Relaxed structures from a DFT study of Si substituting for Co at the asymmetric 61.9° grain boundary (1 -5 5)/(-7 -1 1) (Σ17) in fluorite CoSi2

They can include metastable forms and reference structures, such as a clean host or a free molecule. Learned potentials proposed many of the starting structures, and made any amorphous part.

A form of the boundary (Co76Si164), relaxed in r2SCAN:
240
Lattice="7.5173 0 -0.0071 1.8793 13.4211 -0.007 -5.6847 4.2329 30.2102" pbc="T T T"
Si 3.768 1.312 0.184
Si 7.527 1.312 0.184
Co 1.89 2.622 0.418
Co 5.649 2.622 0.418
Si 3.762 3.944 0.601
Si 7.521 3.944 0.601
Si 3.765 6.56 0.972
Si 7.523 6.56 0.972
Co 1.883 7.877 1.078
Co 5.641 7.877 1.078
Si 3.762 9.202 1.23
Si 7.521 9.202 1.23
Si 3.761 11.873 1.621
Si 7.52 11.873 1.621
Co 1.876 13.189 1.887
Co 5.635 13.189 1.88
Si 1.869 1.069 2.11
Si 5.628 1.069 2.11
Si 1.891 3.654 2.478
Si 5.65 3.654 2.478
Co 3.78 4.968 2.667
Co 7.539 4.968 2.667
Si 1.899 6.309 2.781
Si 5.658 6.309 2.781
Si 1.9 8.947 3.075
Si 5.659 8.947 3.075
Co 3.755 10.28 3.265
Co 7.513 10.28 3.265
Si 1.883 11.598 3.5
Si 5.642 11.598 3.5
Si -0.016 0.761 3.966
Si 3.742 0.762 3.959
Co 1.87 2.097 4.217
Co 5.629 2.097 4.217
Si -0.033 3.431 4.397
Si 3.725 3.431 4.39
Si 0.037 6.016 4.678
Si 3.796 6.016 4.671
Co 1.973 7.395 4.819
Co 5.732 7.395 4.819
Si 3.844 8.689 4.828
Si 7.603 8.689 4.828
Si 3.782 11.291 5.246
Si 7.541 11.291 5.246
Co 1.891 12.552 5.687
Co 5.649 12.553 5.68
Si 3.72 13.896 5.769
Si 7.479 13.896 5.769
Si 1.735 3.157 6.233
Si 5.494 3.157 6.233
Co -0.145 4.471 6.534
Co 3.614 4.471 6.527
Si 1.725 5.788 6.454
Si 5.483 5.788 6.454
Si 2.631 8.04 6.945
Si 6.389 8.04 6.945
Si 0.776 9.577 7.191
Si 4.535 9.577 7.183
Si 2.611 11.237 7.521
Si 6.37 11.238 7.521
Si 1.057 13.15 7.846
Si 4.815 13.15 7.839
Si 1.205 1.573 8.12
Si 4.964 1.573 8.12
Co 0.809 7.463 8.131
Co 4.567 7.463 8.124
Si -0.818 3.438 8.496
Si 2.941 3.438 8.488
Co 0.716 11.134 8.836
Co 4.475 11.134 8.829
Si 0.761 5.337 8.886
Si 4.519 5.337 8.879
Co -0.649 1.359 9.377
Co 3.11 1.359 9.37
Si 2.694 7.115 9.41
Si 6.453 7.115 9.41
Si 0.81 9.003 9.82
Si 4.568 9.003 9.813
Co -1.128 4.939 10.159
Co 2.631 4.938 10.152
Si 2.649 10.802 10.155
Si 6.407 10.802 10.155
Si 0.971 12.705 10.501
Si 4.73 12.705 10.493
Si 2.978 14.497 10.787
Si 6.736 14.497 10.787
Co -1.06 8.699 11.065
Co 2.699 8.699 11.058
Si -0.918 2.876 11.168
Si 2.841 2.876 11.161
Si 0.802 4.744 11.533
Si 4.56 4.745 11.526
Co 2.841 12.421 11.759
Co 6.6 12.421 11.759
Si -1.051 6.546 11.915
Si 2.707 6.546 11.908
Co 0.955 2.634 12.449
Co 4.714 2.634 12.449
Si 0.834 8.435 12.364
Si 4.593 8.435 12.357
Si -0.972 10.301 12.722
Si 2.787 10.301 12.715
Si 0.947 12.127 13.085
Si 4.705 12.127 13.078
Co 0.83 6.296 13.214
Co 4.589 6.296 13.207
Si 2.814 13.976 13.448
Si 6.572 13.976 13.448
Si -0.939 2.374 13.779
Si 2.819 2.373 13.772
Co 0.914 10.025 14.024
Co 4.673 10.025 14.017
Si 4.637 4.201 14.149
Si 0.878 4.201 14.156
Si -1.035 6.038 14.524
Si 2.724 6.038 14.516
Co 4.69 13.707 14.749
Co 0.931 13.707 14.756
Si 0.888 7.89 14.902
Si 4.647 7.89 14.895
Si -0.963 9.752 15.319
Si 2.796 9.752 15.312
Co -1.006 3.935 15.465
Co 2.752 3.935 15.458
Si 0.96 11.604 15.697
Si 4.718 11.604 15.69
Si -0.954 13.441 16.065
Si 2.805 13.441 16.058
Co -0.99 7.618 16.196
Co 2.769 7.618 16.189
Si 0.864 15.269 16.441
Si 4.623 15.269 16.434
Si -2.889 3.666 16.766
Si 0.87 3.666 16.766
Co -0.905 11.346 17.006
Co 2.853 11.346 16.999
Si -1.022 5.515 17.136
Si 2.737 5.515 17.129
Si 0.897 7.341 17.498
Si 4.655 7.341 17.491
Si 2.85 9.207 17.85
Co -1.03 15.008 17.764
Co 2.728 15.008 17.764
Si -0.909 9.207 17.857
Si 0.976 11.096 18.305
Si 4.735 11.096 18.298
Co -2.917 5.221 18.455
Co 0.842 5.221 18.455
Si -0.877 12.898 18.688
Si 2.882 12.898 18.681
Si 4.601 14.766 19.045
Co 4.743 8.943 19.149
Si 0.843 14.766 19.052
Co 0.985 8.943 19.156
Si -3.053 3.145 19.427
Si 0.706 3.145 19.427
Si -1.046 4.937 19.72
Si 2.712 4.937 19.713
Si -2.724 6.84 20.058
Si 1.035 6.84 20.058
Co 1.053 12.704 20.061
Co 4.811 12.704 20.054
Si -0.885 8.639 20.401
Si 2.874 8.639 20.394
Si -2.77 10.527 20.803
Si 0.989 10.527 20.803
Co 0.574 16.283 20.843
Co 4.333 16.283 20.836
Si -0.836 12.305 21.334
Si 2.923 12.306 21.327
Co -0.791 6.508 21.385
Co 2.967 6.508 21.378
Si 0.742 14.204 21.725
Si 4.501 14.204 21.718
Co -0.884 10.179 22.09
Co 2.875 10.179 22.083
Si -1.281 16.069 22.094
Si 2.478 16.069 22.094
Si -1.132 4.492 22.375
Si 2.627 4.492 22.368
Si -2.687 6.404 22.693
Si 1.072 6.405 22.693
Si -0.851 8.065 23.03
Si 2.908 8.065 23.023
Si -2.706 9.603 23.268
Si 1.053 9.602 23.268
Co 0.07 13.171 23.687
Co 3.828 13.171 23.679
Si -1.8 11.854 23.759
Si 1.959 11.854 23.76
Si -1.81 14.485 23.981
Si 1.949 14.485 23.98
Si -3.795 3.746 24.445
Si -0.036 3.746 24.445
Co -1.966 5.09 24.533
Co 1.793 5.09 24.526
Si -3.857 6.351 24.968
Si -0.099 6.351 24.968
Si -3.919 8.953 25.385
Si -0.161 8.953 25.385
Co -2.048 10.247 25.394
Co 1.71 10.247 25.394
Si -0.112 11.626 25.543
Si 3.646 11.626 25.536
Si -0.042 14.211 25.824
Si 3.717 14.211 25.817
Co -1.945 15.545 25.996
Co 1.814 15.545 25.996
Si 3.7 16.881 26.247
Si -0.059 16.881 26.254
Si -1.958 6.044 26.714
Si 1.801 6.044 26.714
Co -3.83 7.362 26.949
Co -0.071 7.362 26.949
Si -1.975 8.696 27.138
Si 1.784 8.696 27.138
Si -1.974 11.334 27.432
Si 1.784 11.333 27.432
Co -3.855 12.674 27.547
Co -0.097 12.674 27.547
Si -1.966 13.988 27.736
Si 1.792 13.989 27.736
Si -1.944 16.573 28.104
Si 1.814 16.573 28.104
Co -1.951 4.453 28.333
Co 1.808 4.453 28.326
Si -3.836 5.769 28.593
Si -0.077 5.769 28.593
Si -3.837 8.44 28.983
Si -0.079 8.44 28.983
Co -1.958 9.765 29.135
Co 1.801 9.765 29.135
Si -3.84 11.082 29.241
Si -0.081 11.082 29.241
Si -3.838 13.699 29.612
Si -0.079 13.699 29.612
Co -1.965 15.02 29.795
Co 1.794 15.021 29.796
Si -3.843 16.33 30.03
Si -0.085 16.33 30.03

A form of the boundary (Co74Si160), relaxed in r2SCAN:
234
Lattice="7.5173 0 0.0052 1.8793 13.4211 0.0007 -3.3321 5.287 29.5889" pbc="T T T"
Si 3.765 1.384 0.228
Si 7.523 1.385 0.233
Co 1.886 2.725 0.46
Co 5.643 2.724 0.466
Si 3.764 4.028 0.668
Si 7.523 4.026 0.673
Si 3.758 6.554 0.992
Si 7.522 6.551 0.987
Co 1.878 7.858 1.099
Co 5.638 7.85 1.099
Si 3.758 9.177 1.232
Si 7.512 9.182 1.246
Si 3.75 11.827 1.522
Si 7.506 11.825 1.53
Co 1.873 13.125 1.795
Co 5.629 13.129 1.804
Si 1.873 1.012 1.984
Si 5.634 1.009 1.986
Si 1.9 3.71 2.496
Si 5.656 3.711 2.499
Co 3.782 5.087 2.879
Co 7.541 5.08 2.879
Si 1.901 6.433 2.908
Si 5.665 6.434 2.912
Si 1.871 8.994 3.1
Si 5.633 8.991 3.107
Co 3.756 10.3 3.211
Co 7.494 10.309 3.237
Si 1.844 11.574 3.409
Si 5.594 11.576 3.427
Si 1.876 14.067 3.881
Si 5.629 14.065 3.892
Co 1.879 1.929 4.052
Co 5.636 1.924 4.054
Si 0.007 3.173 4.162
Si 3.767 3.176 4.164
Si 3.804 6.425 4.734
Si 7.56 6.421 4.73
Si 3.794 8.926 5.048
Co 1.91 7.715 5.087
Co 5.699 7.727 5.109
Si 7.585 8.967 5.073
Si 3.634 11.381 5.1
Si 7.419 11.439 5.092
Co 1.785 12.534 5.751
Co 5.523 12.522 5.769
Si 3.725 13.926 5.774
Si 7.487 13.932 5.78
Si 1.946 3.244 5.917
Si 5.7 3.246 5.913
Co 0.074 4.529 5.898
Co 3.833 4.533 5.902
Si 1.948 5.726 6.302
Si 5.709 5.728 6.297
Co 2.388 9.955 6.616
Si 7.952 11.021 7.291
Si 1.91 7.935 7.396
Si 5.681 7.987 7.358
Si 4.15 11.126 7.357
Si 2.046 13.703 7.65
Si 5.816 13.672 7.653
Si 2.015 2.029 7.934
Si 5.774 2.038 7.939
Si 0.139 4.008 8.143
Si 3.938 3.996 8.148
Co 6.02 11.546 8.367
Co 2.227 11.643 8.453
Si 2.07 5.738 8.713
Si 5.819 5.751 8.702
Si 0.116 7.647 8.961
Si 3.894 7.636 8.976
Co 0.13 1.917 9.149
Co 3.889 1.887 9.144
Si 2.149 9.577 9.391
Si 5.89 9.55 9.4
Si 0.291 11.368 9.814
Si 4.057 11.375 9.829
Co 3.947 5.534 9.904
Co 0.191 5.551 9.895
Si 5.889 13.153 10.137
Si 2.12 13.186 10.159
Si 3.926 15.037 10.537
Si 7.683 15.03 10.539
Co 0.26 9.195 10.611
Co 4.012 9.198 10.619
Si 0.193 3.444 10.897
Si 3.948 3.43 10.895
Si 2.071 5.277 11.283
Si 5.833 5.279 11.281
Co 0.235 12.918 11.435
Co 4.01 12.924 11.438
Si 0.227 7.112 11.632
Si 3.978 7.11 11.633
Si 2.123 8.961 11.995
Si 5.883 8.963 11.991
Co 2.07 3.177 12.188
Co 5.83 3.176 12.183
Si 0.235 10.782 12.358
Si 3.99 10.785 12.366
Si 2.118 12.652 12.748
Si 5.876 12.657 12.758
Co 2.1 6.862 12.931
Co 5.86 6.867 12.921
Si 0.226 14.489 13.116
Si 3.987 14.49 13.124
Si 0.197 2.901 13.48
Si 3.957 2.906 13.482
Co 2.108 10.538 13.663
Co 5.87 10.537 13.659
Si 2.096 4.757 13.867
Si 5.853 4.759 13.861
Si 0.217 6.596 14.237
Si 3.98 6.599 14.235
Co 2.107 14.221 14.43
Co 5.869 14.229 14.435
Si 2.097 8.438 14.616
Si 5.857 8.437 14.615
Si 0.228 10.269 14.977
Si 3.988 10.269 14.975
Co 0.216 4.478 15.156
Co 3.978 4.485 15.162
Si 2.105 12.108 15.357
Si 5.867 12.11 15.354
Si 0.232 13.948 15.73
Si 3.989 13.95 15.725
Co 0.215 8.169 15.933
Co 3.977 8.169 15.928
Si 2.128 15.8 16.109
Si 5.888 15.806 16.111
Si -1.658 4.218 16.47
Si 2.098 4.217 16.467
Co 0.225 11.84 16.67
Co 3.985 11.845 16.66
Si 0.209 6.05 16.833
Si 3.967 6.054 16.843
Si 2.095 7.921 17.225
Si 5.85 7.924 17.234
Co 0.255 15.531 17.408
Co 4.015 15.529 17.404
Si 0.202 9.744 17.6
Si 3.962 9.746 17.597
Si 2.107 11.596 17.958
Si 5.858 11.594 17.959
Co -1.668 5.789 18.152
Co 2.075 5.783 18.153
Si 0.252 13.428 18.311
Si 4.014 13.429 18.308
Si 2.137 15.276 18.696
Si 5.892 15.262 18.695
Co 2.073 9.508 18.973
Co 5.825 9.512 18.981
Si -1.598 3.676 19.053
Si 2.159 3.67 19.054
Si 3.965 5.52 19.433
Si 0.196 5.554 19.454
Co 2.137 13.173 19.687
Co 5.894 13.156 19.696
Si 2.028 7.332 19.762
Si 5.794 7.339 19.777
Si 3.936 9.13 20.201
Si 0.195 9.156 20.191
Co 2.196 16.82 20.448
Co 5.955 16.79 20.443
Si 2.191 11.07 20.616
Si 5.969 11.06 20.63
Si 0.266 12.956 20.889
Si 4.014 12.969 20.879
Co 3.858 7.064 21.138
Co 0.064 7.161 21.224
Si 2.147 14.711 21.444
Si 5.946 14.699 21.448
Si 0.311 16.668 21.652
Si 4.07 16.677 21.657
Si 0.269 5.035 21.938
Si 4.039 5.004 21.942
Si 1.935 7.581 22.235
Si 0.404 10.72 22.234
Si 4.175 10.772 22.196
Si -1.867 7.686 22.301
Co 3.697 8.752 22.975
Si 0.376 12.979 23.295
Si 4.137 12.98 23.29
Co 2.252 14.174 23.689
Co 6.011 14.178 23.693
Si 0.385 15.461 23.678
Si 4.139 15.463 23.674
Si -1.402 4.775 23.812
Si 2.36 4.781 23.817
Co 0.562 6.185 23.822
Co 4.3 6.172 23.84
Si -1.334 7.268 24.5
Si 2.451 7.326 24.491
Si -1.5 9.74 24.518
Si 2.291 9.781 24.544
Co 0.386 10.979 24.483
Co 4.175 10.992 24.504
Si -1.475 12.285 24.862
Si 2.281 12.282 24.858
Si 2.318 15.53 25.427
Si 6.078 15.534 25.43
Co 0.449 16.783 25.537
Co 4.206 16.777 25.539
Si 0.456 4.642 25.7
Si 4.209 4.639 25.711
Si 0.491 7.131 26.165
Si 4.241 7.133 26.182
Co -1.409 8.398 26.354
Co 2.329 8.407 26.381
Si 0.452 9.715 26.484
Si 4.214 9.713 26.492
Si 0.42 12.273 26.679
Si 4.184 12.274 26.683
Co -1.456 13.627 26.713
Co 2.303 13.62 26.713
Si 0.429 14.996 27.092
Si 4.185 14.997 27.096
Si 0.451 17.697 27.605
Si 4.212 17.695 27.607
Co 0.456 5.578 27.788
Co 4.212 5.582 27.796
Si -1.421 6.881 28.062
Si 2.335 6.88 28.069
Si -1.427 9.524 28.345
Si 2.327 9.53 28.36
Co 4.207 10.848 28.493
Co 0.447 10.856 28.492
Si -1.437 12.156 28.604
Si 2.327 12.153 28.599
Si -1.438 14.681 28.919
Si 2.321 14.679 28.924
Co 0.442 15.983 29.125
Co 4.199 15.982 29.132
Si -1.438 17.322 29.358
Si 2.32 17.323 29.364

A form of the boundary (Co74Si160), relaxed in r2SCAN:
234
Lattice="7.5173 0 0.0028 1.8793 13.4211 -0.001 -2.0054 1.26 29.616" pbc="T T T"
Si 3.762 1.308 0.175
Si 7.525 1.312 0.175
Co 5.643 2.628 0.343
Co 1.886 2.626 0.374
Si 7.516 3.945 0.514
Si 3.759 3.941 0.571
Si 3.763 6.576 0.943
Si 7.519 6.583 0.895
Co 5.643 7.907 1.098
Co 1.882 7.887 1.167
Si 3.764 9.211 1.314
Si 7.525 9.22 1.31
Si 3.763 11.838 1.691
Si 7.526 11.843 1.68
Co 1.895 13.168 1.877
Co 5.62 13.155 1.875
Si 5.631 1.038 1.996
Si 1.877 1.087 2.076
Si 1.88 3.693 2.41
Si 5.644 3.673 2.374
Co 3.78 5.001 2.648
Co 7.525 4.995 2.554
Si 1.88 6.301 2.821
Si 5.652 6.344 2.76
Si 5.664 8.951 3.142
Si 1.905 8.915 3.199
Co 3.754 10.261 3.389
Co 7.538 10.257 3.394
Si 1.899 11.604 3.557
Si 5.655 11.589 3.55
Si 0.021 0.811 3.884
Si 3.723 0.79 3.878
Co 5.624 2.071 4.022
Co 1.88 2.225 4.214
Si 3.777 3.414 4.255
Si 7.434 3.438 4.26
Si 7.46 5.986 4.549
Si 3.811 6.08 4.608
Co 5.688 7.39 4.856
Co 1.932 7.269 4.991
Si 7.613 8.645 4.975
Si 3.848 8.672 4.958
Si 3.821 11.38 5.35
Si 7.582 11.369 5.353
Si 5.687 0.504 5.576
Co 5.68 12.674 5.642
Si 1.915 0.546 5.65
Co 1.93 12.668 5.657
Si 5.369 3.035 6.076
Si 1.537 3.183 6.248
Co 7.084 4.385 6.316
Si 5.257 5.751 6.538
Si 1.044 5.98 6.675
Si 2.645 8.015 6.973
Si 6.375 7.999 6.987
Si 4.355 9.837 7.222
Si 8.095 9.827 7.237
Co 3.092 5.856 7.519
Si 2.619 11.651 7.585
Si 6.381 11.697 7.571
Si 4.798 13.607 7.844
Si 8.578 13.626 7.815
Si 4.658 2 8.143
Co 6.863 6.129 8.147
Si 0.924 1.961 8.239
Si 2.85 3.723 8.541
Co 2.437 9.588 8.474
Co 6.181 9.684 8.486
Si 6.669 3.873 8.626
Si 1.248 5.513 9.095
Si 4.768 5.669 9.092
Co 2.937 13.249 9.149
Co 6.702 13.315 9.113
Si 2.764 7.444 9.4
Si 6.33 7.691 9.575
Co 4.74 3.495 9.849
Si 0.672 9.347 9.835
Co 1.014 3.443 9.931
Si 4.399 9.349 9.859
Si 2.707 11.181 10.193
Si 6.484 11.235 10.19
Si 4.747 13.032 10.523
Si 8.489 13.017 10.512
Co 0.783 7.134 10.568
Co 4.524 7.234 10.769
Si 0.952 1.377 10.92
Si 4.711 1.422 10.893
Si 6.596 3.25 11.239
Si 2.861 3.256 11.272
Co 0.828 10.911 11.456
Co 4.596 10.934 11.459
Si 0.898 5.048 11.643
Si 4.651 5.075 11.618
Si 2.651 6.942 12.03
Si 6.468 6.94 12.037
Co 2.833 1.157 12.194
Co 6.573 1.151 12.184
Si 0.842 8.769 12.356
Si 4.608 8.825 12.422
Si 2.716 10.644 12.771
Si 6.478 10.648 12.778
Co 2.774 4.846 12.94
Co 6.528 4.825 12.918
Si 0.868 12.478 13.141
Si 4.634 12.488 13.149
Si 0.924 0.891 13.485
Si 4.688 0.89 13.493
Co 2.71 8.526 13.683
Co 6.512 8.528 13.694
Si 2.783 2.735 13.864
Si 6.537 2.728 13.862
Si 0.893 4.572 14.238
Si 4.658 4.573 14.238
Co 2.745 12.214 14.446
Co 6.504 12.214 14.456
Si 2.785 6.416 14.629
Si 6.536 6.412 14.603
Si 0.866 8.266 15.014
Si 4.617 8.262 14.988
Co 0.898 2.463 15.161
Co 4.657 2.463 15.171
Si 2.745 10.104 15.379
Si 6.509 10.105 15.379
Si 0.865 11.949 15.755
Si 4.62 11.942 15.753
Co 0.89 6.149 15.922
Co 4.692 6.151 15.934
Si 2.714 13.788 16.124
Si 6.478 13.787 16.132
Si 2.768 2.189 16.468
Si 6.534 2.2 16.476
Co 4.628 9.831 16.677
Co 0.874 9.852 16.699
Si 0.924 4.03 16.839
Si 4.686 4.034 16.846
Si 2.794 5.853 17.195
Si 6.56 5.908 17.261
Co 0.83 13.526 17.433
Co 4.57 13.521 17.423
Si 0.935 7.737 17.58
Si 4.751 7.736 17.587
Si 2.751 9.602 17.999
Si 6.504 9.629 17.974
Co 2.806 3.743 18.158
Co 6.574 3.767 18.161
Si 4.541 11.421 18.345
Si 0.807 11.428 18.378
Si 2.691 13.256 18.724
Si 6.45 13.3 18.697
Co 2.878 7.444 18.848
Co 6.619 7.544 19.049
Si 2.655 1.645 19.094
Si -1.087 1.66 19.105
Si 0.918 3.442 19.427
Si 4.695 3.497 19.424
Co 6.389 11.234 19.686
Si 3.003 5.328 19.758
Si 6.731 5.33 19.781
Co 2.662 11.182 19.768
Si 1.072 6.986 20.042
Si 4.638 7.233 20.217
Co 0.701 1.362 20.503
Co 4.465 1.429 20.468
Si 2.634 9.008 20.525
Si 6.155 9.165 20.522
Si 0.733 10.804 20.991
Co 1.221 4.993 21.131
Co 4.965 5.09 21.143
Si 4.552 10.954 21.076
Si 6.478 12.717 21.378
Co 0.539 8.549 21.47
Si 2.744 12.678 21.474
Si -1.176 1.051 21.802
Si 2.605 1.07 21.773
Si 1.021 2.981 22.046
Si 4.783 3.026 22.032
Co 4.31 8.821 22.098
Si 3.047 4.84 22.395
Si -0.692 4.851 22.38
Si 1.027 6.678 22.63
Si 4.757 6.662 22.644
Si 6.358 8.697 22.942
Si 2.145 8.926 23.079
Co 0.318 10.292 23.301
Si 5.865 11.494 23.369
Si 2.034 11.642 23.541
Co 1.722 2.003 23.975
Co 5.472 2.01 23.96
Si 5.487 14.131 23.967
Si 1.715 14.173 24.041
Si -0.18 3.308 24.264
Si 3.581 3.297 24.267
Si -0.21 6.032 24.642
Co 5.47 7.408 24.626
Si 3.555 6.005 24.659
Co 1.714 7.288 24.761
Si 3.591 8.597 25.009
Si -0.058 8.692 25.068
Si -0.032 11.24 25.357
Si 3.625 11.263 25.362
Co 5.522 12.452 25.403
Co 1.778 12.606 25.595
Si 3.679 13.887 25.739
Si 7.382 13.867 25.733
Si 1.748 3.088 26.067
Si 5.503 3.073 26.06
Co -0.136 4.42 26.223
Co 3.649 4.417 26.228
Si 5.497 5.762 26.418
Si 1.738 5.726 26.475
Si 5.522 8.376 26.796
Si 1.75 8.333 26.857
Co 3.622 9.677 26.969
Co -0.123 9.682 27.063
Si 1.759 11.004 27.243
Si 5.522 10.985 27.207
Si 5.525 13.591 27.541
Si 1.771 13.64 27.621
Co 1.782 1.523 27.742
Co 5.507 1.509 27.74
Si -0.124 2.835 27.937
Si 3.639 2.84 27.926
Si -0.123 5.457 28.307
Si 3.639 5.466 28.303
Co 5.521 6.791 28.45
Co 1.759 6.771 28.519
Si -0.117 8.094 28.722
Si 3.639 8.102 28.674
Si 3.644 10.737 29.046
Si -0.114 10.732 29.103
Co 5.516 12.051 29.243
Co 1.759 12.05 29.274
Si -0.122 13.365 29.442
Si 3.641 13.369 29.442

A form of the boundary (Co74Si160), relaxed in r2SCAN:
234
Lattice="7.5173 0 0.0033 1.8793 13.4211 0.0085 -3.7385 5.0265 29.6064" pbc="T T T"
Si 3.76 1.403 0.241
Si 7.519 1.402 0.241
Co 1.881 2.74 0.5
Co 5.64 2.741 0.492
Si 3.76 4.035 0.683
Si 7.519 4.035 0.682
Si 3.76 6.546 0.981
Si 7.516 6.546 0.98
Co 1.88 7.849 1.111
Co 5.64 7.851 1.108
Si 3.761 9.192 1.223
Si 7.52 9.196 1.222
Si 3.758 11.811 1.515
Si 7.517 11.812 1.512
Co 1.879 13.125 1.78
Co 5.635 13.124 1.778
Si 1.879 1.001 1.996
Si 5.637 0.997 1.982
Si 1.882 3.69 2.536
Si 5.641 3.692 2.527
Si 1.883 6.411 2.86
Si 5.642 6.421 2.869
Co 3.763 5.111 2.952
Co 7.52 5.11 2.951
Si 1.879 8.988 3.099
Si 5.64 8.991 3.094
Co 3.759 10.298 3.2
Co 7.521 10.303 3.202
Si 1.885 11.565 3.397
Si 5.639 11.564 3.396
Si 1.886 14.021 3.89
Si 5.636 14.022 3.887
Co 1.882 1.875 4.096
Co 5.641 1.868 4.068
Si 0 3.142 4.18
Si 3.765 3.141 4.181
Si 3.757 6.49 4.793
Si 7.525 6.49 4.792
Si 3.758 8.988 4.992
Si 7.527 8.988 4.992
Si 3.758 11.323 5.203
Si 7.522 11.32 5.208
Co 5.643 7.88 5.317
Co 1.883 7.881 5.353
Co 1.888 12.397 5.748
Co 5.634 12.401 5.745
Si 3.761 13.821 5.811
Si 7.521 13.789 5.755
Si 1.884 3.225 5.919
Si 5.643 3.218 5.895
Co -0.004 4.544 5.887
Co 3.773 4.544 5.888
Si 1.885 5.701 6.303
Si 5.643 5.726 6.293
Si 1.889 10.087 6.51
Si 5.639 10.128 6.492
Si 1.884 7.72 7.608
Si 5.643 7.833 7.553
Si 1.862 13.577 7.639
Si 5.666 13.58 7.639
Si 5.645 1.91 7.828
Si 1.886 1.975 7.933
Si 0.039 3.918 8.079
Si 3.738 3.919 8.081
Co 1.889 11.445 8.322
Co 5.645 11.451 8.329
Si 5.647 5.688 8.696
Si 1.887 5.512 8.766
Co -0.021 1.827 9.118
Co 3.791 1.829 9.118
Si -0.014 7.515 9.073
Si 3.785 7.518 9.074
Si 1.889 9.505 9.456
Si 5.649 9.508 9.467
Co 5.646 3.576 9.602
Si 3.766 11.263 9.638
Si 7.527 11.259 9.633
Co -0.027 5.381 9.939
Co 3.803 5.383 9.938
Si 1.886 13.036 10.109
Si 5.65 13.04 10.11
Si 3.765 14.914 10.523
Co 0.012 9.102 10.639
Co 3.767 9.106 10.64
Si 7.525 14.816 10.55
Si 0.08 3.29 10.958
Si 3.699 3.29 10.958
Si 1.888 5.153 11.32
Si 5.646 5.215 11.374
Co 3.768 12.798 11.371
Co 7.526 12.755 11.392
Si 0.009 7.009 11.661
Si 3.775 7.01 11.661
Si 1.89 8.853 12.01
Si 5.646 8.854 12.015
Co 5.648 3.051 12.144
Co 1.89 3.04 12.234
Si 3.773 10.698 12.338
Si 0.016 10.671 12.351
Si 1.893 12.521 12.724
Si 5.642 12.525 12.724
Co 1.892 6.745 12.926
Co 5.649 6.769 12.965
Si 3.776 14.338 13.112
Si 7.533 14.347 13.097
Si -0.01 2.782 13.51
Si 3.787 2.785 13.511
Co 1.9 10.42 13.664
Co 5.647 10.426 13.665
Si 1.898 4.636 13.896
Si 5.655 4.634 13.879
Si 0.018 6.477 14.258
Si 3.764 6.478 14.261
Co 1.884 14.098 14.417
Co 5.665 14.099 14.42
Si 1.9 8.313 14.623
Si 5.656 8.331 14.644
Si 0.015 10.134 14.961
Si 3.771 10.152 14.982
Co 0.006 4.365 15.185
Co 3.788 4.367 15.188
Si 1.907 11.986 15.345
Si 5.653 11.988 15.347
Si 0.016 13.831 15.727
Si 3.773 13.828 15.709
Co 0.025 8.038 15.94
Co 3.772 8.045 15.941
Si 1.884 15.68 16.094
Si 5.681 15.682 16.095
Si -1.861 4.118 16.508
Si 1.895 4.126 16.493
Co 0.022 11.696 16.64
Co 3.779 11.719 16.679
Si 0.03 5.939 16.881
Si 3.779 5.944 16.882
Si 1.898 7.767 17.267
Si 5.656 7.793 17.254
Co 3.782 15.425 17.371
Co 0.023 15.414 17.461
Si 0.025 9.611 17.59
Si 3.781 9.612 17.595
Si 1.896 11.454 17.944
Si 5.663 11.456 17.944
Co -1.855 5.71 18.213
Co 1.903 5.666 18.234
Si 0.025 13.25 18.231
Si 3.783 13.311 18.285
Si 1.972 15.174 18.647
Si 5.591 15.175 18.647
Co 1.904 9.358 18.965
Co 5.659 9.363 18.966
Si -1.854 3.649 19.055
Si 1.906 3.551 19.082
Si 0.021 5.424 19.495
Si 3.785 5.428 19.496
Co 1.868 13.082 19.667
Co 5.699 13.084 19.666
Si -1.856 7.205 19.972
Si 1.906 7.201 19.967
Co 0.025 14.888 20.003
Si 0.022 8.957 20.138
Si 3.782 8.959 20.149
Si 1.887 10.946 20.531
Si 5.685 10.949 20.532
Co 1.88 16.636 20.487
Co 5.692 16.637 20.487
Si 3.784 12.953 20.839
Si 0.024 12.777 20.909
Co 0.026 7.013 21.276
Co 3.782 7.02 21.284
Si 1.933 14.546 21.524
Si 5.632 14.546 21.526
Si 3.785 16.49 21.672
Si 0.027 16.554 21.777
Si 0.005 4.885 21.967
Si 3.809 4.887 21.966
Si 3.788 10.744 21.997
Si 0.028 10.632 22.052
Si 0.032 8.337 23.114
Si 3.782 8.377 23.095
Si 0.029 12.739 23.313
Si 3.787 12.763 23.302
Co 1.898 13.921 23.717
Co 5.675 13.921 23.718
Si 0.028 15.247 23.71
Si 3.787 15.24 23.687
Si 1.91 4.644 23.794
Si -1.85 4.676 23.85
Co 0.038 6.063 23.861
Co 3.783 6.068 23.857
Co 0.029 10.585 24.288
Co 3.788 10.583 24.252
Si -1.851 7.144 24.397
Si 1.913 7.141 24.402
Si -1.855 9.476 24.613
Si 1.913 9.476 24.613
Si -1.854 11.975 24.813
Si 1.914 11.974 24.813
Si 1.906 15.323 25.425
Si 5.672 15.323 25.425
Co 0.031 16.597 25.537
Co 3.79 16.589 25.509
Si 0.035 4.442 25.718
Si 3.785 4.443 25.715
Si 0.032 6.9 26.209
Si 3.787 6.899 26.208
Co -1.85 8.162 26.403
Co 1.913 8.167 26.405
Si 0.032 9.473 26.511
Si 3.792 9.477 26.506
Si 0.029 12.044 26.736
Si 3.788 12.054 26.745
Co -1.849 13.354 26.654
Co 1.908 13.354 26.653
Si 0.031 14.773 27.078
Si 3.789 14.775 27.069
Si 0.034 17.468 27.623
Si 3.792 17.463 27.609
Co 0.036 5.34 27.827
Co 3.792 5.34 27.826
Si -1.845 6.653 28.093
Si 1.914 6.653 28.09
Si -1.849 9.269 28.383
Si 1.91 9.273 28.382
Co 0.031 10.614 28.497
Co 3.792 10.615 28.494
Si -1.845 11.919 28.625
Si 1.911 11.918 28.624
Si -1.847 14.43 28.923
Si 1.911 14.43 28.922
Co 0.031 15.723 29.113
Co 3.79 15.725 29.105
Si -1.848 17.063 29.364
Si 1.911 17.062 29.364
